Relaxed structures from a DFT study of these cases:
- MoCl5 adsorbed on a full inhibitor layer of CF3COOH (bound by CF3COOH + NH2* → C2O2F3* + NH3; 3.4 per nm²) on amorphous Si3N4 with 4.3 NH2 and 4.3 NH per nm²
- the reaction N-H* + MoCl5 → N-MoCl4* + HCl at a full inhibitor layer of CF3COOH (bound by CF3COOH + NH2* → C2O2F3* + NH3; 3.4 per nm²) on amorphous Si3N4 with 4.3 NH2 and 4.3 NH per nm²
- the reaction [C2F3O2]* + MoCl5 → Cl* + [C2F3O2]MoCl4 at a full inhibitor layer of CF3COOH (bound by CF3COOH + NH2* → C2O2F3* + NH3; 3.4 per nm²) on amorphous Si3N4 with 4.3 NH2 and 4.3 NH per nm²
- MoCl5 adsorbed on a full inhibitor layer of CF3COOH (bound by CF3COOH + NH2* → C2O2F3* + NH3; 3.4 per nm²), less one molecule per cell, on amorphous Si3N4 with 4.3 NH2 and 4.3 NH per nm²
- the reaction N-H* + MoCl5 → N-MoCl4* + HCl at a full inhibitor layer of CF3COOH (bound by CF3COOH + NH2* → C2O2F3* + NH3; 3.4 per nm²), less one molecule per cell, on amorphous Si3N4 with 4.3 NH2 and 4.3 NH per nm²
- the reaction [C2F3O2]* + MoCl5 → Cl* + [C2F3O2]MoCl4 at a full inhibitor layer of CF3COOH (bound by CF3COOH + NH2* → C2O2F3* + NH3; 3.4 per nm²), less one molecule per cell, on amorphous Si3N4 with 4.3 NH2 and 4.3 NH per nm²

They can include metastable forms and reference structures, such as a clean host or a free molecule. Learned potentials proposed many of the starting structures, and made any amorphous part.

A slab (C8Cl5F12H20MoN42O8Si31, net moment 1 μB), relaxed in r2SCAN+rVV10 with the first 39 atoms held:
127
Lattice="10.7284 0 0 0.5929 10.8538 0 0 0 27.5" pbc="T T F"
H 2.188 4.547 6
H 5.754 2.33 6.18
H 10.494 4.261 6.169
H 3.997 7.335 6.398
H 6.981 8.052 6.417
H 3.483 2.948 6.589
H 6.258 10.457 6.727
H 5.228 4.859 6.786
Si 1.007 4.577 6.898
H 1.956 8.568 7.009
H 10.335 1.802 7.178
N 3.734 6.919 7.282
Si 5.192 1.868 7.478
N 3.711 2.662 7.536
N 8.811 6.255 7.483
H 2.967 10.382 7.474
N 5.474 0.144 7.553
H 8.732 0.884 7.605
H 11.187 8.916 7.608
N 0.959 6.191 7.706
Si 7.428 7.49 7.714
N 8.138 0.096 7.828
Si 4.791 5.75 7.882
Si 2.231 7.385 7.867
N 10.335 8.554 8.019
N 1.193 3.546 8.275
Si 10.277 6.88 8.401
N 3.258 10.443 8.433
Si 10.619 2.415 8.501
N 6.178 6.616 8.522
Si 6.697 0.455 8.707
N 6.376 2.136 8.839
Si 2.889 3.427 8.774
Si 9.291 9.658 8.783
Si 8.696 4.95 8.914
N 7.897 8.588 8.904
N 9.094 3.269 8.985
N 3.942 4.813 9.137
N 2.371 7.853 9.543
Si 2.259 0.798 9.616
N 0.54 1.149 9.575
Si 3.479 9.262 9.635
Si 7.488 3.033 9.843
N 9.8 5.96 9.786
N 7.273 4.742 9.891
N 3.082 2.269 9.996
N 4.976 8.639 10.023
Si 6.633 8.917 10.031
Si 6.42 6.2 10.212
N 7.109 10.527 10.335
N 9.653 10.522 10.31
Si 3.94 5.09 10.832
N 3.414 10.562 10.802
Si 10.524 0.274 10.916
Si 1.966 7.074 11.106
N 7.047 7.584 11.072
N 5.011 6.294 11.241
N 2.311 5.342 11.283
N 7.738 2.469 11.48
Si 10.035 5.754 11.452
Si 8.437 10.299 11.496
Si 3.665 2.457 11.612
Si 4.693 7.948 11.636
N 0.956 9.689 11.629
N 4.66 3.801 11.66
N 11.112 7.056 11.741
N 10.524 4.107 11.797
N 3.03 7.997 12.146
N 4.74 1.256 12.159
N 10.474 1.375 12.295
Si 9.402 2.788 12.323
Si 1.436 4.223 12.292
Si 4.366 10.706 12.253
Si 10.643 8.563 12.443
N 8.962 8.832 12.354
Si 6.438 1.674 12.481
N 8.74 6.02 12.532
Si 7.939 7.484 12.489
N 2.216 2.7 12.559
H 4.877 4.118 12.604
N 5.271 9.287 12.599
N 7.385 0.333 12.865
Si 2.132 9.362 12.862
Si 1.28 1.39 13.223
H 8.523 5.266 13.189
N 2.932 10.841 13.298
H 5.547 9.195 13.568
H 7.9 10.653 13.719
N 8.96 3.364 13.855
O 1.325 4.907 13.866
O 6.998 7.619 13.889
N 0.866 8.783 13.88
O 6.254 2.521 13.964
O 3.538 4.968 14.314
H 8.15 3.059 14.366
H 9.707 3.618 14.486
C 2.384 5.077 14.632
O 6.737 5.497 14.641
H 0.977 8.105 14.618
C 6.558 6.677 14.715
O 5.377 0.708 15.005
C 5.818 1.825 15.015
Cl 0.833 1.831 15.186
F 4.469 7.587 15.268
C 5.677 7.319 15.812
Cl 9.189 10.52 15.875
C 1.978 5.494 16.068
F 1.796 6.839 16.099
F 3.382 10.077 16.11
F 6.185 8.48 16.248
C 5.973 2.618 16.334
Cl 9.26 7.253 16.278
F 7.205 3.149 16.418
F 5.079 3.602 16.399
F 0.836 4.923 16.454
F 5.515 6.506 16.84
F 2.926 5.195 16.939
O 0.937 9.608 17.081
F 5.799 1.809 17.373
C 3.244 10.04 17.433
Mo 9.902 9.022 17.478
F 3.592 8.815 17.864
C 1.78 10.302 17.857
F 3.46 0.078 17.982
O 0.865 0.132 18.779
Cl 8.291 9.647 18.862
Cl 10.861 7.685 19.087

A slab (C6ClF9H20N42O6Si31), relaxed in r2SCAN+rVV10 with the first 39 atoms held:
115
Lattice="10.7284 0 0 0.5929 10.8538 0 0 0 27.5" pbc="T T F"
H 2.188 4.547 6
H 5.754 2.33 6.18
H 10.494 4.261 6.169
H 3.997 7.335 6.398
H 6.981 8.052 6.417
H 3.483 2.948 6.589
H 6.258 10.457 6.727
H 5.228 4.859 6.786
Si 1.007 4.577 6.898
H 1.956 8.568 7.009
H 10.335 1.802 7.178
N 3.734 6.919 7.282
Si 5.192 1.868 7.478
N 3.711 2.662 7.536
N 8.811 6.255 7.483
H 2.967 10.382 7.474
N 5.474 0.144 7.553
H 8.732 0.884 7.605
H 11.187 8.916 7.608
N 0.959 6.191 7.706
Si 7.428 7.49 7.714
N 8.138 0.096 7.828
Si 4.791 5.75 7.882
Si 2.231 7.385 7.867
N 10.335 8.554 8.019
N 1.193 3.546 8.275
Si 10.277 6.88 8.401
N 3.258 10.443 8.433
Si 10.619 2.415 8.501
N 6.178 6.616 8.522
Si 6.697 0.455 8.707
N 6.376 2.136 8.839
Si 2.889 3.427 8.774
Si 9.291 9.658 8.783
Si 8.696 4.95 8.914
N 7.897 8.588 8.904
N 9.094 3.269 8.985
N 3.942 4.813 9.137
N 2.371 7.853 9.543
Si 2.262 0.8 9.616
N 0.542 1.149 9.574
Si 3.476 9.264 9.638
Si 7.489 3.033 9.839
N 9.803 5.958 9.784
N 7.273 4.741 9.892
N 3.084 2.272 9.999
N 4.976 8.649 10.031
Si 6.634 8.915 10.033
Si 6.414 6.197 10.211
N 7.111 10.526 10.34
N 9.655 10.524 10.309
Si 3.932 5.091 10.832
N 3.41 10.564 10.806
Si 10.528 0.272 10.914
Si 1.963 7.076 11.103
N 7.044 7.578 11.072
N 5 6.299 11.227
N 2.298 5.34 11.269
Si 10.038 5.751 11.45
N 7.739 2.458 11.471
Si 8.441 10.302 11.496
Si 3.668 2.457 11.618
Si 4.685 7.947 11.637
N 0.959 9.682 11.621
N 4.654 3.807 11.666
N 11.111 7.058 11.742
N 10.519 4.098 11.789
N 3.023 8.005 12.143
N 4.742 1.248 12.159
N 10.477 1.373 12.293
Si 9.401 2.782 12.315
Si 1.433 4.218 12.285
N 8.957 8.832 12.348
Si 4.366 10.698 12.255
Si 10.638 8.566 12.44
Si 6.443 1.666 12.471
N 8.748 6.02 12.528
Si 7.94 7.479 12.486
N 2.221 2.701 12.567
H 4.923 4.135 12.593
N 5.272 9.274 12.616
N 7.406 0.341 12.876
Si 2.127 9.366 12.866
Si 1.279 1.393 13.232
H 8.511 5.248 13.156
N 2.936 10.838 13.31
H 5.488 9.168 13.6
H 7.861 10.643 13.711
N 8.936 3.366 13.845
O 1.29 4.918 13.843
O 6.218 2.54 13.931
O 7.066 7.606 13.933
N 0.845 8.816 13.878
O 6.383 5.469 14.237
O 3.43 5.574 14.152
H 8.14 3.021 14.353
H 9.685 3.614 14.477
C 2.287 5.465 14.506
C 6.489 6.605 14.594
H 0.881 8.263 14.719
O 5.452 0.705 15.02
C 5.72 1.875 14.973
Cl 0.812 1.834 15.181
F 5.183 8.206 15.753
F 4.504 3.655 15.916
C 1.834 5.968 15.896
F 0.519 6.242 15.933
C 5.968 7.131 15.95
C 5.505 2.811 16.18
F 2.492 7.084 16.219
F 6.618 3.518 16.432
F 5.28 6.213 16.604
F 7.008 7.51 16.708
F 2.09 5.037 16.817
F 5.198 2.113 17.265

A molecule (C2Cl4F3MoO2, net moment 1 μB), relaxed in r2SCAN+rVV10:
12
C2Cl4F3MoO2
O 0.956 0.441 -0.536
C 0.906 1.181 0.561
O 1.568 2.147 0.777
C -0.1 0.648 1.609
F -1.006 1.557 1.922
F -0.767 -0.446 1.104
F 0.526 0.25 2.706
Mo -0.201 -0.871 -1.342
Cl 1.351 -2.404 -0.604
Cl -1.905 -2.268 -1.004
Cl -1.618 0.917 -1.714
Cl 0.289 -1.151 -3.48

A molecule (C2Cl4F3MoO2, net moment 1 μB), relaxed in r2SCAN+rVV10:
12
C2Cl4F3MoO2
O 1.028 0.119 0.338
C -0.189 0.129 0.657
O -1.048 -0.041 -0.247
C -0.622 0.297 2.119
F -1.754 0.992 2.191
F -0.826 -0.913 2.651
F 0.321 0.92 2.819
Mo 0.505 -0.239 -1.718
Cl 2.647 -0.274 -2.319
Cl 0.526 -2.483 -1.19
Cl 0.387 2.051 -1.95
Cl -0.976 -0.558 -3.349

A slab (C6Cl5F9H22MoN43O6Si31, net moment 1 μB), relaxed in r2SCAN+rVV10 with the first 39 atoms held:
123
Lattice="10.7284 0 0 0.5929 10.8538 0 0 0 27.5" pbc="T T F"
H 2.188 4.547 6
H 5.754 2.33 6.18
H 10.494 4.261 6.169
H 3.997 7.335 6.398
H 6.981 8.052 6.417
H 3.483 2.948 6.589
H 6.258 10.457 6.727
H 5.228 4.859 6.786
Si 1.007 4.577 6.898
H 1.956 8.568 7.009
H 10.335 1.802 7.178
N 3.734 6.919 7.282
Si 5.192 1.868 7.478
N 3.711 2.662 7.536
N 8.811 6.255 7.483
H 2.967 10.382 7.474
N 5.474 0.144 7.553
H 8.732 0.884 7.605
H 11.187 8.916 7.608
N 0.959 6.191 7.706
Si 7.428 7.49 7.714
N 8.138 0.096 7.828
Si 4.791 5.75 7.882
Si 2.231 7.385 7.867
N 10.335 8.554 8.019
N 1.193 3.546 8.275
Si 10.277 6.88 8.401
N 3.258 10.443 8.433
Si 10.619 2.415 8.501
N 6.178 6.616 8.522
Si 6.697 0.455 8.707
N 6.376 2.136 8.839
Si 2.889 3.427 8.774
Si 9.291 9.658 8.783
Si 8.696 4.95 8.914
N 7.897 8.588 8.904
N 9.094 3.269 8.985
N 3.942 4.813 9.137
N 2.371 7.853 9.543
Si 2.273 0.804 9.618
N 0.549 1.145 9.567
Si 3.48 9.266 9.636
Si 7.495 3.027 9.847
N 9.798 5.963 9.786
N 7.273 4.739 9.896
N 3.091 2.279 10.011
N 4.977 8.64 10.014
Si 6.634 8.915 10.033
Si 6.412 6.194 10.208
N 7.103 10.527 10.34
N 9.651 10.521 10.309
Si 3.915 5.103 10.822
N 3.439 10.575 10.805
Si 10.538 0.249 10.896
Si 1.951 7.087 11.105
N 7.046 7.572 11.069
N 4.993 6.303 11.22
N 2.286 5.348 11.275
Si 10.032 5.752 11.448
N 7.776 2.463 11.477
Si 8.428 10.32 11.497
Si 3.67 2.466 11.638
Si 4.676 7.95 11.623
N 0.971 9.658 11.59
N 4.64 3.827 11.666
N 11.099 7.059 11.747
N 10.508 4.1 11.778
N 3.021 8.008 12.142
N 4.753 1.28 12.231
N 10.502 1.344 12.275
Si 9.442 2.752 12.289
Si 1.423 4.224 12.292
Si 4.385 10.71 12.264
Si 10.631 8.574 12.438
N 8.949 8.843 12.353
N 8.75 6.029 12.545
Si 7.934 7.493 12.486
Si 6.464 1.714 12.569
N 2.213 2.711 12.579
H 4.888 4.212 12.573
N 5.281 9.273 12.588
N 7.408 0.351 12.881
Si 2.127 9.371 12.863
H 8.42 5.275 13.135
Si 1.291 1.38 13.218
N 2.939 10.841 13.301
H 5.533 9.157 13.561
O 1.232 4.908 13.848
H 7.986 10.692 13.753
N 9.081 3.203 13.913
O 7.043 7.594 13.936
N 0.835 8.844 13.862
N 6.352 2.646 14.075
H 7.197 3.236 14.132
H 5.567 3.288 14.104
O 6.288 5.474 14.088
O 3.339 5.63 14.203
H 9.77 3.821 14.327
C 2.19 5.506 14.529
C 6.389 6.594 14.509
H 8.938 2.439 14.571
O 0.86 1.837 14.771
H 0.826 8.464 14.793
Cl 5.1 0.035 15.375
F 4.807 8.016 15.511
C 5.722 7.076 15.818
C 0.797 1.14 15.91
C 1.666 6.041 15.885
F 11.066 6.234 15.868
Cl 8.126 0.709 15.988
Cl 4.088 2.966 16.051
O 1.586 10.829 16.067
F 2.248 7.205 16.181
Mo 6.119 1.897 16.286
F 5.121 6.091 16.458
F 6.633 7.629 16.624
F 10.5 3.158 16.721
Cl 7.313 3.796 16.725
F 1.951 5.167 16.851
C 0.446 2.063 17.107
F 1.57 2.462 17.713
F 10.438 1.406 17.997
Cl 5.841 1.378 18.444

A slab (C6Cl5F9H22MoN43O6Si31, net moment 1 μB), relaxed in r2SCAN+rVV10 with the first 39 atoms held:
123
Lattice="10.7284 0 0 0.5929 10.8538 0 0 0 27.5" pbc="T T F"
H 2.188 4.547 6
H 5.754 2.33 6.18
H 10.494 4.261 6.169
H 3.997 7.335 6.398
H 6.981 8.052 6.417
H 3.483 2.948 6.589
H 6.258 10.457 6.727
H 5.228 4.859 6.786
Si 1.007 4.577 6.898
H 1.956 8.568 7.009
H 10.335 1.802 7.178
N 3.734 6.919 7.282
Si 5.192 1.868 7.478
N 3.711 2.662 7.536
N 8.811 6.255 7.483
H 2.967 10.382 7.474
N 5.474 0.144 7.553
H 8.732 0.884 7.605
H 11.187 8.916 7.608
N 0.959 6.191 7.706
Si 7.428 7.49 7.714
N 8.138 0.096 7.828
Si 4.791 5.75 7.882
Si 2.231 7.385 7.867
N 10.335 8.554 8.019
N 1.193 3.546 8.275
Si 10.277 6.88 8.401
N 3.258 10.443 8.433
Si 10.619 2.415 8.501
N 6.178 6.616 8.522
Si 6.697 0.455 8.707
N 6.376 2.136 8.839
Si 2.889 3.427 8.774
Si 9.291 9.658 8.783
Si 8.696 4.95 8.914
N 7.897 8.588 8.904
N 9.094 3.269 8.985
N 3.942 4.813 9.137
N 2.371 7.853 9.543
Si 2.26 0.795 9.612
N 0.537 1.132 9.555
Si 3.483 9.263 9.636
Si 7.5 3.027 9.844
N 9.803 5.958 9.79
N 7.274 4.739 9.892
N 3.079 2.258 9.989
N 4.978 8.64 10.034
Si 6.64 8.916 10.038
Si 6.419 6.195 10.212
N 7.1 10.529 10.344
N 9.64 10.509 10.319
Si 3.927 5.1 10.826
N 3.419 10.564 10.809
Si 10.525 0.252 10.89
Si 1.95 7.084 11.108
N 7.057 7.577 11.074
N 5.011 6.295 11.245
N 2.296 5.352 11.278
N 7.803 2.459 11.459
Si 10.03 5.754 11.456
Si 8.415 10.347 11.518
Si 3.681 2.445 11.602
N 4.648 3.794 11.583
Si 4.682 7.944 11.641
N 0.958 9.671 11.615
N 10.519 4.118 11.833
N 11.096 7.064 11.755
N 4.749 1.262 12.223
N 3.021 7.994 12.155
N 10.503 1.352 12.254
Si 9.431 2.755 12.297
Si 1.448 4.224 12.293
Si 4.384 10.706 12.259
Si 10.624 8.578 12.448
N 8.937 8.862 12.388
N 2.221 2.699 12.541
H 5.051 4.031 12.487
N 8.731 6.025 12.536
Si 7.932 7.496 12.498
Si 6.458 1.783 12.566
N 5.275 9.27 12.613
N 7.4 0.4 12.899
Si 2.126 9.362 12.861
Si 1.293 1.379 13.165
H 8.526 5.33 13.247
N 2.939 10.832 13.311
H 5.486 9.144 13.595
H 7.897 10.714 13.749
N 6.186 2.892 13.818
N 9.05 3.175 13.916
O 1.375 4.867 13.888
O 6.991 7.559 13.926
N 0.844 8.818 13.885
H 6.877 3.55 14.144
O 3.586 5.187 14.269
H 5.349 2.853 14.382
H 9.787 3.66 14.412
H 8.687 2.444 14.516
C 2.438 5.143 14.621
O 0.775 1.697 14.741
H 0.924 8.19 14.67
O 7.215 5.525 14.908
C 6.782 6.642 14.856
F 4.831 7.854 15.52
Cl 5.318 0.219 15.632
C 1.568 2.03 15.747
O 2.699 2.425 15.689
C 5.902 7.2 15.996
C 2.022 5.487 16.072
F 1.788 6.817 16.155
Cl 8.951 10.329 16.161
F 0.894 4.86 16.435
F 6.629 8.065 16.725
F 5.493 6.228 16.793
F 2.974 5.183 16.936
F 10.313 2.357 17.026
Cl 6.865 2.794 17.035
C 0.821 1.832 17.086
F 0.704 0.521 17.339
Mo 6.825 0.62 17.364
F 1.474 2.403 18.088
Cl 5.889 10.574 18.738
Cl 8.298 0.624 19.119

A slab (C6F9H22N43O6Si31), relaxed in r2SCAN+rVV10 with the first 39 atoms held:
117
Lattice="10.7284 0 0 0.5929 10.8538 0 0 0 25" pbc="T T F"
H 2.188 4.547 6
H 5.754 2.33 6.18
H 10.494 4.261 6.169
H 3.997 7.335 6.398
H 6.981 8.052 6.418
H 3.483 2.948 6.589
H 6.258 10.457 6.727
H 5.228 4.859 6.786
Si 1.007 4.577 6.898
H 1.956 8.568 7.009
H 10.335 1.802 7.179
N 3.734 6.919 7.282
Si 5.192 1.868 7.478
N 3.711 2.662 7.536
N 8.811 6.255 7.483
H 2.967 10.382 7.474
N 5.474 0.144 7.553
H 8.732 0.884 7.606
H 11.187 8.916 7.608
N 0.959 6.191 7.706
Si 7.428 7.49 7.714
N 8.138 0.096 7.828
Si 4.791 5.75 7.882
Si 2.231 7.385 7.867
N 10.335 8.554 8.019
N 1.193 3.546 8.275
Si 10.277 6.88 8.401
N 3.258 10.443 8.433
Si 10.619 2.415 8.501
N 6.178 6.616 8.522
Si 6.697 0.455 8.707
N 6.376 2.136 8.839
Si 2.889 3.427 8.774
Si 9.291 9.658 8.783
Si 8.696 4.95 8.914
N 7.897 8.588 8.904
N 9.094 3.269 8.985
N 3.942 4.813 9.137
N 2.371 7.853 9.543
Si 2.259 0.796 9.613
N 0.538 1.136 9.561
Si 3.481 9.263 9.636
Si 7.497 3.028 9.846
N 9.8 5.958 9.787
N 7.274 4.741 9.892
N 3.08 2.261 9.994
N 4.978 8.64 10.029
Si 6.638 8.919 10.037
Si 6.42 6.196 10.211
N 7.102 10.53 10.345
N 9.643 10.513 10.316
Si 3.932 5.095 10.826
N 3.416 10.564 10.81
Si 10.525 0.254 10.896
Si 1.954 7.079 11.103
N 7.05 7.581 11.076
N 5.012 6.292 11.243
N 2.301 5.347 11.275
N 7.792 2.465 11.464
Si 10.032 5.753 11.453
Si 8.42 10.337 11.515
Si 3.68 2.444 11.609
N 4.654 3.791 11.596
Si 4.685 7.942 11.635
N 0.962 9.672 11.617
N 11.1 7.06 11.741
N 10.522 4.113 11.815
N 3.024 7.991 12.149
N 4.743 1.257 12.23
N 10.495 1.359 12.262
Si 9.425 2.766 12.293
Si 1.445 4.221 12.288
Si 4.374 10.704 12.259
Si 10.633 8.57 12.443
N 8.952 8.855 12.371
H 5.022 4.049 12.508
N 8.738 6.028 12.539
Si 7.941 7.499 12.492
Si 6.457 1.773 12.574
N 2.225 2.701 12.557
N 5.266 9.271 12.611
N 7.386 0.379 12.891
Si 2.128 9.356 12.863
Si 1.284 1.385 13.179
H 8.496 5.299 13.205
N 2.929 10.833 13.319
H 5.494 9.139 13.588
H 8.051 10.771 13.785
N 6.199 2.801 13.894
N 9.037 3.25 13.889
O 1.342 4.927 13.854
O 7.034 7.623 13.929
N 0.856 8.791 13.873
H 6.778 3.583 14.152
O 3.551 5.211 14.247
H 5.319 2.79 14.384
H 9.75 3.755 14.397
H 8.519 2.641 14.507
C 2.39 5.303 14.552
H 0.893 8.228 14.706
O 0.935 1.877 14.755
O 6.946 5.541 14.821
C 6.724 6.718 14.842
O 9.96 0.523 15.397
C 10.76 1.388 15.595
F 5.126 8.3 15.639
C 1.993 5.915 15.917
F 0.679 6.151 16.018
C 6.04 7.399 16.049
F 2.63 7.082 16.089
F 10.538 3.455 16.723
F 5.443 6.512 16.827
F 6.964 8.055 16.766
C 0.118 2.157 16.933
F 2.353 5.09 16.902
F 1.352 2.105 17.444
F 9.994 1.666 17.821

A slab (C6Cl5F9H22MoN43O6Si31, net moment 1 μB), relaxed in r2SCAN+rVV10 with the first 39 atoms held:
123
Lattice="10.7284 0 0 0.5929 10.8538 0 0 0 27.5" pbc="T T F"
H 2.188 4.547 6
H 5.754 2.33 6.18
H 10.494 4.261 6.169
H 3.997 7.335 6.398
H 6.981 8.052 6.417
H 3.483 2.948 6.589
H 6.258 10.457 6.727
H 5.228 4.859 6.786
Si 1.007 4.577 6.898
H 1.956 8.568 7.009
H 10.335 1.802 7.178
N 3.734 6.919 7.282
Si 5.192 1.868 7.478
N 3.711 2.662 7.536
N 8.811 6.255 7.483
H 2.967 10.382 7.474
N 5.474 0.144 7.553
H 8.732 0.884 7.605
H 11.187 8.916 7.608
N 0.959 6.191 7.706
Si 7.428 7.49 7.714
N 8.138 0.096 7.828
Si 4.791 5.75 7.882
Si 2.231 7.385 7.867
N 10.335 8.554 8.019
N 1.193 3.546 8.275
Si 10.277 6.88 8.401
N 3.258 10.443 8.433
Si 10.619 2.415 8.501
N 6.178 6.616 8.522
Si 6.697 0.455 8.707
N 6.376 2.136 8.839
Si 2.889 3.427 8.774
Si 9.291 9.658 8.783
Si 8.696 4.95 8.914
N 7.897 8.588 8.904
N 9.094 3.269 8.985
N 3.942 4.813 9.137
N 2.371 7.853 9.543
Si 2.267 0.801 9.618
N 0.545 1.141 9.561
Si 3.482 9.265 9.637
N 9.799 5.962 9.784
Si 7.494 3.028 9.85
N 7.271 4.737 9.892
N 3.068 2.285 10.021
N 4.98 8.642 10.011
Si 6.637 8.914 10.034
Si 6.416 6.195 10.208
N 7.104 10.526 10.34
N 9.647 10.523 10.31
Si 3.925 5.103 10.825
N 3.441 10.576 10.804
Si 10.534 0.254 10.894
Si 1.959 7.091 11.103
N 7.052 7.57 11.069
N 4.996 6.307 11.214
N 2.302 5.353 11.288
Si 10.044 5.751 11.444
N 7.774 2.469 11.485
Si 8.427 10.309 11.498
Si 3.688 2.461 11.628
Si 4.68 7.952 11.619
N 0.969 9.662 11.583
N 4.649 3.825 11.668
N 11.109 7.059 11.745
N 10.542 4.1 11.767
N 3.025 8.026 12.123
N 4.766 1.272 12.207
N 10.512 1.363 12.266
Si 9.442 2.778 12.297
Si 1.438 4.246 12.314
Si 4.392 10.708 12.262
Si 10.633 8.573 12.433
N 8.95 8.832 12.354
N 8.753 6.011 12.529
Si 7.941 7.473 12.486
Si 6.482 1.716 12.576
N 2.259 2.73 12.645
H 4.931 4.176 12.58
N 5.285 9.27 12.587
N 7.407 0.336 12.882
Si 2.128 9.379 12.852
Si 1.281 1.379 13.218
H 8.533 5.26 13.183
N 2.937 10.85 13.294
H 5.544 9.16 13.56
H 8.004 10.684 13.757
N 9.085 3.326 13.87
O 1.228 4.921 13.87
O 7.047 7.564 13.939
N 0.841 8.845 13.851
H 6.438 3.617 14.033
O 6.165 5.494 13.98
N 6.355 2.599 14.088
O 3.204 5.963 14.178
H 3.334 2.983 14.334
H 9.854 3.771 14.356
H 8.588 2.745 14.528
C 2.088 5.69 14.519
C 6.336 6.581 14.465
O 0.854 1.844 14.77
H 0.81 8.545 14.808
Cl 5.037 0.073 15.295
F 4.83 8.04 15.527
Cl 3.743 3.215 15.568
F 10.898 6.398 15.763
C 5.689 7.039 15.796
C 0.737 1.131 15.898
Mo 6.182 1.986 15.919
C 1.491 6.18 15.861
O 1.452 10.806 16.025
Cl 8.07 0.741 16.158
F 2.077 7.313 16.244
F 5.027 6.063 16.388
Cl 7.321 3.928 16.563
F 6.625 7.502 16.626
F 10.474 3.138 16.755
F 1.691 5.259 16.806
C 0.449 2.055 17.109
F 1.61 2.466 17.641
F 10.507 1.395 18.044
Cl 5.255 1.964 18.012

A slab (C6Cl4F9H21MoN43O6Si31, net moment 1 μB), relaxed in r2SCAN+rVV10 with the first 39 atoms held:
121
Lattice="10.7284 0 0 0.5929 10.8538 0 0 0 27.5" pbc="T T F"
H 2.188 4.547 6
H 5.754 2.33 6.18
H 10.494 4.261 6.169
H 3.997 7.335 6.398
H 6.981 8.052 6.417
H 3.483 2.948 6.589
H 6.258 10.457 6.727
H 5.228 4.859 6.786
Si 1.007 4.577 6.898
H 1.956 8.568 7.009
H 10.335 1.802 7.178
N 3.734 6.919 7.282
Si 5.192 1.868 7.478
N 3.711 2.662 7.536
N 8.811 6.255 7.483
H 2.967 10.382 7.474
N 5.474 0.144 7.553
H 8.732 0.884 7.605
H 11.187 8.916 7.608
N 0.959 6.191 7.706
Si 7.428 7.49 7.714
N 8.138 0.096 7.828
Si 4.791 5.75 7.882
Si 2.231 7.385 7.867
N 10.335 8.554 8.019
N 1.193 3.546 8.275
Si 10.277 6.88 8.401
N 3.258 10.443 8.433
Si 10.619 2.415 8.501
N 6.178 6.616 8.522
Si 6.697 0.455 8.707
N 6.376 2.136 8.839
Si 2.889 3.427 8.774
Si 9.291 9.658 8.783
Si 8.696 4.95 8.914
N 7.897 8.588 8.904
N 9.094 3.269 8.985
N 3.942 4.813 9.137
N 2.371 7.853 9.543
Si 2.271 0.803 9.617
N 0.548 1.145 9.565
Si 3.481 9.265 9.635
Si 7.494 3.028 9.844
N 9.795 5.964 9.783
N 7.272 4.738 9.894
N 3.087 2.277 10.007
N 4.979 8.643 10.02
Si 6.637 8.915 10.036
Si 6.415 6.195 10.21
N 7.105 10.528 10.34
N 9.647 10.53 10.309
Si 3.926 5.095 10.83
N 3.432 10.57 10.804
Si 10.536 0.252 10.895
Si 1.957 7.081 11.103
N 7.05 7.573 11.071
N 4.996 6.303 11.219
N 2.297 5.345 11.28
Si 10.035 5.751 11.444
N 7.769 2.461 11.474
Si 8.428 10.328 11.501
Si 3.67 2.461 11.631
Si 4.677 7.948 11.626
N 0.971 9.658 11.582
N 4.644 3.819 11.681
N 11.103 7.057 11.734
N 10.515 4.098 11.761
N 3.022 8.002 12.144
N 4.754 1.266 12.193
N 10.495 1.346 12.274
Si 9.437 2.762 12.286
Si 1.425 4.22 12.285
N 8.953 8.85 12.345
Si 4.381 10.706 12.261
Si 10.632 8.571 12.424
Si 6.451 1.723 12.547
N 8.752 6.029 12.538
Si 7.944 7.496 12.485
N 2.214 2.706 12.575
H 4.858 4.157 12.618
N 5.277 9.271 12.596
N 7.392 0.356 12.891
Si 2.122 9.368 12.856
Si 1.287 1.38 13.21
H 8.512 5.289 13.191
N 2.929 10.838 13.296
H 5.505 9.161 13.577
O 1.217 4.907 13.84
N 0.833 8.831 13.849
H 7.946 10.685 13.754
N 9.086 3.279 13.88
O 7.082 7.633 13.948
N 6.332 2.698 14.021
H 6.773 3.62 13.955
O 6.244 5.548 14.079
H 9.846 3.777 14.33
O 3.356 5.48 14.264
H 8.724 2.61 14.546
C 6.393 6.655 14.515
C 2.191 5.438 14.552
O 0.877 1.858 14.767
H 0.825 8.444 14.777
Cl 4.898 0.316 15.303
F 4.836 8.105 15.504
Mo 6.11 2.227 15.838
C 5.743 7.158 15.825
C 0.692 1.143 15.879
C 1.67 6.02 15.889
F 0.346 6.23 15.869
O 1.35 10.813 16.008
F 2.27 7.184 16.149
Cl 7.858 0.844 16.361
F 5.13 6.192 16.481
Cl 7.414 3.996 16.581
F 6.66 7.715 16.619
F 10.484 3.184 16.719
Cl 4.328 3.11 16.865
F 1.945 5.174 16.885
C 0.409 2.072 17.086
F 1.57 2.441 17.644
F 10.423 1.439 18.007
